Relaxed structures from a DFT study of an adatom of Hf on free-standing monolayer 2H-MoS2

They can include metastable forms and reference structures, such as a clean host or a free molecule. Learned potentials proposed many of the starting structures, and made any amorphous part.

A slab (HfMo36S72), relaxed in rev-vdW-DF2:
109
Lattice="19.0201 0 0 -9.5101 16.4719 0 0 0 19" pbc="T T F"
S 6.337 1.854 7.63
S 9.51 1.857 7.608
S 12.683 1.854 7.63
S 0 1.995 7.555
S -1.594 10.046 7.642
S 1.594 10.046 7.642
S -3.181 12.791 7.645
S 0 12.785 7.609
S 3.181 12.791 7.645
S -1.578 15.544 7.59
S 1.578 15.544 7.591
S 3.186 1.771 7.711
S 15.834 1.771 7.711
S -1.606 4.584 7.663
S 1.606 4.584 7.663
S 4.762 4.581 7.67
S 7.93 4.615 7.653
S 11.09 4.615 7.653
S 14.258 4.581 7.67
S -3.186 7.319 7.666
S 0 7.308 7.653
S 3.186 7.32 7.666
S 6.365 7.354 7.696
S 9.51 7.371 7.712
S 12.655 7.354 7.696
S -4.779 10.067 7.692
S 4.779 10.068 7.692
S -4.758 15.549 7.707
S 4.758 15.549 7.707
S 7.977 10.129 7.784
S 11.044 10.129 7.784
S -6.375 12.822 7.788
S 6.375 12.822 7.789
S -7.807 15.463 7.756
S 7.807 15.463 7.756
S 9.51 12.908 7.953
Mo 0 0.052 8.918
Mo 6.399 0.009 9.183
Mo 9.51 0.001 9.155
Mo 12.621 0.009 9.183
Mo 4.772 2.746 9.236
Mo 14.248 2.746 9.236
Mo 1.608 2.754 9.22
Mo 7.933 2.761 9.193
Mo 11.088 2.761 9.193
Mo 17.412 2.754 9.22
Mo 0 5.486 9.225
Mo 3.177 5.496 9.237
Mo 6.348 5.502 9.237
Mo 9.51 5.508 9.24
Mo 12.672 5.502 9.237
Mo 15.843 5.495 9.237
Mo -1.584 8.226 9.221
Mo 1.584 8.226 9.221
Mo -3.154 10.969 9.227
Mo 0 10.966 9.196
Mo 3.154 10.969 9.227
Mo -1.57 13.716 9.179
Mo 1.57 13.716 9.179
Mo -4.752 8.233 9.252
Mo 4.752 8.233 9.252
Mo 7.93 8.255 9.3
Mo 11.09 8.255 9.3
Mo -6.322 10.963 9.309
Mo 6.322 10.963 9.309
Mo -4.698 13.704 9.272
Mo 4.698 13.704 9.272
Mo 9.51 11.025 9.421
Mo -6.28 16.437 9.36
Mo 6.28 16.437 9.36
Mo -7.825 13.77 9.487
Mo 7.825 13.77 9.487
S 0 1.748 10.705
S 9.51 1.822 10.743
S -1.539 15.552 10.741
S 1.539 15.552 10.741
S 6.379 1.831 10.771
S 12.641 1.831 10.772
S 3.196 1.861 10.824
S 15.824 1.861 10.824
S -1.589 4.575 10.795
S 1.589 4.575 10.795
S 4.767 4.578 10.801
S 7.93 4.567 10.791
S 11.09 4.567 10.791
S 14.254 4.578 10.802
S -3.158 7.317 10.807
S 0 7.313 10.791
S 3.158 7.317 10.807
S 6.327 7.31 10.829
S 9.51 7.306 10.849
S 12.693 7.31 10.829
S -4.702 10.043 10.832
S 4.702 10.043 10.832
S -1.564 10.056 10.783
S 1.564 10.056 10.783
S -3.094 12.793 10.799
S 0 12.804 10.751
S 3.094 12.793 10.799
S -4.563 15.558 10.808
S 4.563 15.558 10.808
S 7.894 10.054 10.912
S 11.126 10.054 10.912
S -6.2 12.731 10.903
S 6.2 12.731 10.903
S 9.51 12.902 11.051
Hf 9.51 15.765 11.314
S -7.187 15.295 11.444
S 7.187 15.295 11.445

A slab (HfMo36S72, charge -1, net moment 1 μB), relaxed in r2SCAN+rVV10:
109
Lattice="19.0338 0 0 -9.5169 16.4837 0 0 0 19" pbc="T T F"
S 9.524 1.862 7.637
S 0.006 2.021 7.562
S 0.006 12.786 7.632
S -1.568 15.552 7.615
S 1.582 15.552 7.615
S 3.199 1.773 7.736
S 15.848 1.773 7.737
S 6.351 1.858 7.658
S 12.696 1.858 7.659
S -1.603 4.594 7.689
S 1.615 4.594 7.689
S 4.774 4.588 7.701
S 7.944 4.625 7.688
S 11.103 4.625 7.688
S 14.273 4.588 7.702
S -3.183 7.325 7.699
S 0.006 7.313 7.683
S 3.195 7.326 7.699
S 6.378 7.366 7.735
S 12.668 7.366 7.735
S -1.587 10.047 7.671
S 1.6 10.047 7.671
S -4.775 10.071 7.729
S 4.788 10.071 7.729
S -3.169 12.792 7.673
S 3.181 12.791 7.674
S -4.74 15.553 7.731
S 4.754 15.553 7.732
S 9.523 7.386 7.755
S 7.988 10.146 7.831
S 11.058 10.146 7.83
S -6.349 12.817 7.809
S 6.361 12.816 7.808
S -7.79 15.469 7.788
S 7.806 15.47 7.788
S 9.524 12.942 8.009
Mo 0.009 0.074 8.886
Mo 6.417 0.006 9.196
Mo 9.524 0 9.168
Mo 12.63 0.006 9.197
Mo 4.783 2.75 9.25
Mo 1.608 2.756 9.224
Mo 7.945 2.766 9.21
Mo 11.102 2.766 9.21
Mo 17.438 2.756 9.225
Mo 0.006 5.49 9.24
Mo -1.579 8.229 9.241
Mo 1.591 8.229 9.241
Mo -3.144 10.972 9.247
Mo 0.006 10.97 9.212
Mo 3.156 10.972 9.247
Mo -1.558 13.72 9.191
Mo 1.57 13.72 9.192
Mo 14.264 2.749 9.251
Mo -3.173 5.502 9.255
Mo 3.186 5.502 9.255
Mo 6.36 5.509 9.26
Mo 9.523 5.518 9.265
Mo 12.687 5.509 9.26
Mo -4.745 8.238 9.277
Mo 4.758 8.238 9.277
Mo 7.942 8.268 9.33
Mo 11.104 8.267 9.33
Mo -6.31 10.975 9.339
Mo 6.322 10.976 9.339
Mo -4.681 13.705 9.29
Mo 4.694 13.704 9.291
Mo 9.523 11.047 9.449
Mo -6.255 16.445 9.371
Mo 6.268 16.445 9.372
Mo -7.758 13.762 9.514
Mo 7.768 13.76 9.512
S 0.007 1.702 10.684
S 9.523 1.823 10.745
S -1.53 15.561 10.74
S 1.543 15.56 10.74
S 6.389 1.832 10.772
S 12.657 1.832 10.772
S 3.202 1.861 10.822
S 15.845 1.86 10.823
S -1.58 4.569 10.795
S 1.593 4.568 10.794
S 4.774 4.579 10.807
S 7.942 4.571 10.799
S 11.104 4.571 10.799
S 14.272 4.579 10.807
S -3.15 7.319 10.816
S 0.006 7.314 10.797
S 3.162 7.318 10.816
S 6.336 7.318 10.842
S 12.71 7.318 10.842
S -4.691 10.046 10.844
S 4.704 10.046 10.844
S -1.555 10.059 10.79
S 1.568 10.059 10.79
S -3.077 12.799 10.803
S 0.006 12.809 10.754
S 3.089 12.798 10.803
S -4.548 15.567 10.807
S 4.562 15.567 10.808
S 9.523 7.316 10.865
S 7.907 10.074 10.928
S 11.14 10.073 10.928
S -6.162 12.734 10.932
S 6.174 12.734 10.935
S 9.522 12.953 11.05
Hf 9.523 15.703 11.244
S -7.184 15.335 11.436
S 7.199 15.339 11.438

A slab (HfMo36S72, charge -1, net moment 1 μB), relaxed in rev-vdW-DF2:
109
Lattice="19.0201 0 0 -9.5101 16.4719 0 0 0 19" pbc="T T F"
S 0.005 2.009 7.549
S 6.342 1.856 7.636
S 9.515 1.861 7.615
S 12.689 1.856 7.636
S 0.005 12.777 7.612
S -1.571 15.539 7.593
S 1.581 15.539 7.593
S 3.192 1.768 7.719
S 15.838 1.768 7.719
S -1.601 4.585 7.675
S 1.612 4.585 7.674
S 4.767 4.584 7.681
S 7.936 4.621 7.665
S 11.095 4.621 7.665
S 14.264 4.584 7.682
S -3.181 7.319 7.679
S 0.005 7.306 7.665
S 3.191 7.319 7.679
S 6.371 7.361 7.712
S 9.515 7.38 7.731
S 12.659 7.361 7.713
S -1.588 10.041 7.652
S 1.598 10.041 7.652
S -4.774 10.067 7.708
S 4.784 10.067 7.708
S -3.173 12.784 7.654
S 3.183 12.784 7.653
S -4.747 15.544 7.714
S 4.757 15.544 7.713
S 7.981 10.14 7.808
S 11.049 10.14 7.808
S -6.353 12.812 7.788
S 6.362 12.811 7.786
S -7.792 15.461 7.765
S 7.804 15.461 7.765
S 9.515 12.939 7.99
Mo 0.007 0.068 8.903
Mo 6.411 0.007 9.185
Mo 9.515 -0.001 9.156
Mo 12.62 0.007 9.185
Mo 1.604 2.746 9.223
Mo 4.778 2.746 9.243
Mo 14.252 2.746 9.244
Mo 17.426 2.746 9.223
Mo 7.936 2.763 9.199
Mo 11.095 2.763 9.199
Mo -3.172 5.497 9.249
Mo 0.005 5.485 9.235
Mo 3.182 5.497 9.249
Mo 6.353 5.504 9.25
Mo -1.58 8.223 9.234
Mo 1.59 8.223 9.234
Mo -3.145 10.966 9.239
Mo 0.005 10.963 9.204
Mo 3.155 10.966 9.239
Mo -1.559 13.71 9.183
Mo 1.569 13.71 9.182
Mo 9.515 5.513 9.253
Mo 12.677 5.504 9.25
Mo -4.743 8.233 9.268
Mo 4.753 8.233 9.268
Mo 7.935 8.261 9.319
Mo 11.095 8.261 9.319
Mo -6.308 10.97 9.329
Mo 6.318 10.97 9.329
Mo -4.685 13.696 9.284
Mo 4.696 13.695 9.283
Mo 9.515 11.04 9.438
Mo -6.263 16.434 9.368
Mo 6.274 16.433 9.367
Mo -7.755 13.761 9.507
Mo 7.763 13.76 9.505
S 0.006 1.707 10.708
S 9.515 1.821 10.745
S -1.531 15.55 10.742
S 1.542 15.549 10.741
S 6.384 1.829 10.775
S 12.647 1.828 10.775
S 3.199 1.86 10.833
S 15.832 1.859 10.833
S -1.581 4.564 10.801
S 1.591 4.564 10.801
S 4.77 4.576 10.811
S 7.936 4.567 10.8
S 11.095 4.566 10.8
S 14.26 4.576 10.811
S -3.15 7.314 10.821
S 0.005 7.31 10.802
S 3.16 7.314 10.821
S 6.331 7.312 10.844
S 12.699 7.312 10.844
S -4.69 10.041 10.848
S 4.7 10.041 10.848
S -1.556 10.053 10.795
S 1.566 10.053 10.795
S -3.078 12.791 10.808
S 0.005 12.801 10.758
S 3.089 12.791 10.808
S -4.546 15.559 10.811
S 4.557 15.559 10.811
S 9.515 7.31 10.866
S 7.899 10.065 10.928
S 11.131 10.065 10.928
S -6.162 12.728 10.941
S 6.172 12.728 10.942
S 9.514 12.94 11.05
Hf 9.515 15.681 11.267
S -7.166 15.323 11.451
S 7.177 15.324 11.451

A slab (HfMo36S72, charge -2), relaxed in r2SCAN+rVV10:
109
Lattice="19.0338 0 0 -9.5169 16.4837 0 0 0 19" pbc="T T F"
S -0.017 2.05 7.539
S 9.53 1.863 7.65
S 0.007 12.782 7.643
S -1.559 15.548 7.626
S 1.59 15.549 7.626
S 3.205 1.768 7.738
S 6.357 1.857 7.666
S 12.702 1.856 7.673
S -1.61 4.597 7.704
S 1.613 4.609 7.681
S 4.778 4.591 7.705
S 7.949 4.63 7.7
S 11.107 4.628 7.704
S 14.274 4.586 7.719
S -3.186 7.325 7.716
S 0.002 7.318 7.691
S 3.194 7.33 7.703
S 6.381 7.375 7.747
S -1.589 10.045 7.687
S 1.596 10.047 7.68
S 4.781 10.071 7.739
S -3.166 12.786 7.69
S 3.18 12.788 7.686
S -4.724 15.548 7.747
S 4.769 15.547 7.749
S 15.851 1.761 7.752
S 9.526 7.394 7.774
S 12.67 7.368 7.756
S -4.776 10.07 7.752
S -6.336 12.809 7.82
S 6.34 12.804 7.802
S -7.741 15.456 7.778
S 7.854 15.461 7.846
S 7.987 10.161 7.856
S 11.06 10.152 7.853
S 9.532 12.971 8.049
Mo 0.104 0.115 8.862
Mo 6.432 0.006 9.206
Mo 12.638 0 9.208
Mo -1.589 2.752 9.229
Mo 1.594 2.767 9.207
Mo 7.946 2.767 9.219
Mo 11.107 2.767 9.224
Mo 0.006 5.494 9.244
Mo 1.59 8.229 9.248
Mo 0.007 10.968 9.224
Mo -1.551 13.716 9.204
Mo 1.568 13.715 9.202
Mo 0.014 16.481 9.178
Mo 14.268 2.746 9.266
Mo 4.787 2.751 9.252
Mo -3.174 5.503 9.273
Mo 3.185 5.506 9.254
Mo 6.36 5.513 9.267
Mo 9.527 5.523 9.28
Mo 12.688 5.507 9.279
Mo -4.742 8.236 9.298
Mo -1.581 8.227 9.256
Mo 4.751 8.239 9.286
Mo 7.943 8.276 9.347
Mo -3.141 10.968 9.265
Mo 3.15 10.966 9.259
Mo -4.673 13.695 9.309
Mo 4.693 13.688 9.309
Mo 11.106 8.27 9.351
Mo -6.306 10.978 9.364
Mo 6.297 10.984 9.359
Mo -6.245 16.434 9.384
Mo 6.279 16.442 9.389
Mo 9.536 11.06 9.47
Mo 7.702 13.698 9.541
Mo -7.71 13.776 9.545
S 0.029 1.689 10.679
S -1.52 15.559 10.75
S 1.55 15.557 10.75
S 6.388 1.834 10.778
S 9.526 1.823 10.754
S 12.662 1.826 10.784
S 3.194 1.871 10.816
S 15.857 1.857 10.84
S -1.572 4.563 10.802
S 1.593 4.565 10.79
S 4.771 4.58 10.807
S 7.941 4.574 10.807
S 11.104 4.57 10.814
S 14.275 4.575 10.824
S -3.146 7.316 10.836
S 0.008 7.311 10.806
S 3.159 7.314 10.822
S -1.551 10.056 10.805
S 1.564 10.054 10.802
S -3.067 12.795 10.82
S 0.009 12.806 10.766
S 3.081 12.793 10.817
S -4.532 15.566 10.817
S 4.569 15.566 10.819
S 6.333 7.321 10.851
S 9.521 7.321 10.882
S 12.711 7.317 10.862
S -4.687 10.044 10.865
S 4.69 10.038 10.86
S 7.905 10.085 10.94
S 11.142 10.078 10.953
S -6.142 12.733 10.969
S 6.132 12.71 10.986
S 9.519 12.98 11.057
Hf 9.538 15.642 11.176
S 7.216 15.322 11.425
S -7.16 15.357 11.461

A slab (HfMo36S72, charge -2), relaxed in rev-vdW-DF2:
109
Lattice="19.0201 0 0 -9.5101 16.4719 0 0 0 19" pbc="T T F"
S -0.012 2.036 7.528
S 6.347 1.856 7.64
S 9.522 1.861 7.623
S 12.697 1.853 7.647
S 0.005 12.774 7.617
S -1.563 15.536 7.6
S 1.589 15.536 7.599
S 3.197 1.764 7.719
S 15.843 1.756 7.731
S -1.607 4.589 7.683
S 1.611 4.597 7.666
S 4.769 4.587 7.683
S 7.941 4.626 7.674
S 11.099 4.624 7.677
S 14.266 4.582 7.694
S -3.185 7.32 7.691
S 0.001 7.312 7.669
S 3.19 7.325 7.679
S 6.373 7.369 7.72
S 9.517 7.389 7.746
S 12.661 7.363 7.728
S -1.591 10.041 7.663
S 1.594 10.041 7.657
S -4.777 10.068 7.726
S 4.778 10.067 7.714
S -3.174 12.782 7.667
S 3.183 12.781 7.663
S -4.736 15.542 7.726
S 4.772 15.537 7.727
S 11.052 10.146 7.826
S 7.981 10.153 7.829
S -6.344 12.807 7.798
S 6.343 12.797 7.777
S -7.755 15.453 7.759
S 7.846 15.451 7.813
S 9.522 12.969 8.027
Mo 0.081 0.109 8.891
Mo 6.423 0.008 9.191
Mo 12.628 0 9.193
Mo -1.586 2.745 9.223
Mo 4.782 2.749 9.243
Mo 1.592 2.755 9.207
Mo 7.937 2.763 9.205
Mo 11.101 2.764 9.208
Mo 0.006 5.489 9.235
Mo 3.182 5.503 9.246
Mo -1.583 8.222 9.243
Mo 1.59 8.225 9.237
Mo 0.005 10.963 9.212
Mo 3.148 10.96 9.247
Mo -1.554 13.707 9.191
Mo 1.567 13.704 9.189
Mo 0.012 16.468 9.162
Mo 14.259 2.743 9.255
Mo -3.173 5.5 9.261
Mo 6.353 5.508 9.254
Mo 9.52 5.518 9.264
Mo 12.679 5.503 9.264
Mo -4.74 8.234 9.284
Mo 4.746 8.235 9.274
Mo 7.934 8.269 9.331
Mo 11.097 8.264 9.336
Mo -3.144 10.964 9.253
Mo 6.294 10.977 9.346
Mo -4.681 13.691 9.301
Mo 4.696 13.68 9.299
Mo -6.305 10.973 9.351
Mo -6.257 16.425 9.38
Mo 6.282 16.428 9.381
Mo 9.527 11.051 9.455
Mo 7.7 13.699 9.528
Mo -7.717 13.774 9.536
S 0.023 1.701 10.708
S 9.519 1.82 10.75
S -1.522 15.548 10.748
S 1.547 15.546 10.748
S 6.383 1.831 10.778
S 12.653 1.823 10.783
S 3.193 1.869 10.829
S 15.846 1.855 10.846
S -1.574 4.562 10.804
S 1.592 4.563 10.795
S 4.767 4.578 10.81
S 7.935 4.569 10.805
S 11.096 4.565 10.811
S 14.264 4.573 10.824
S -3.146 7.313 10.835
S 0.007 7.309 10.806
S 3.156 7.311 10.825
S 1.562 10.05 10.803
S -1.553 10.052 10.805
S -3.071 12.79 10.821
S 0.007 12.799 10.766
S 3.081 12.786 10.819
S -4.532 15.561 10.82
S 4.563 15.557 10.821
S 6.327 7.315 10.85
S 9.513 7.315 10.878
S 12.702 7.311 10.86
S -4.687 10.041 10.866
S 4.687 10.034 10.862
S 7.898 10.074 10.938
S 11.133 10.069 10.95
S -6.145 12.727 10.975
S 6.13 12.703 10.991
S 9.506 12.96 11.056
Hf 9.525 15.629 11.212
S 7.192 15.307 11.441
S -7.145 15.344 11.472
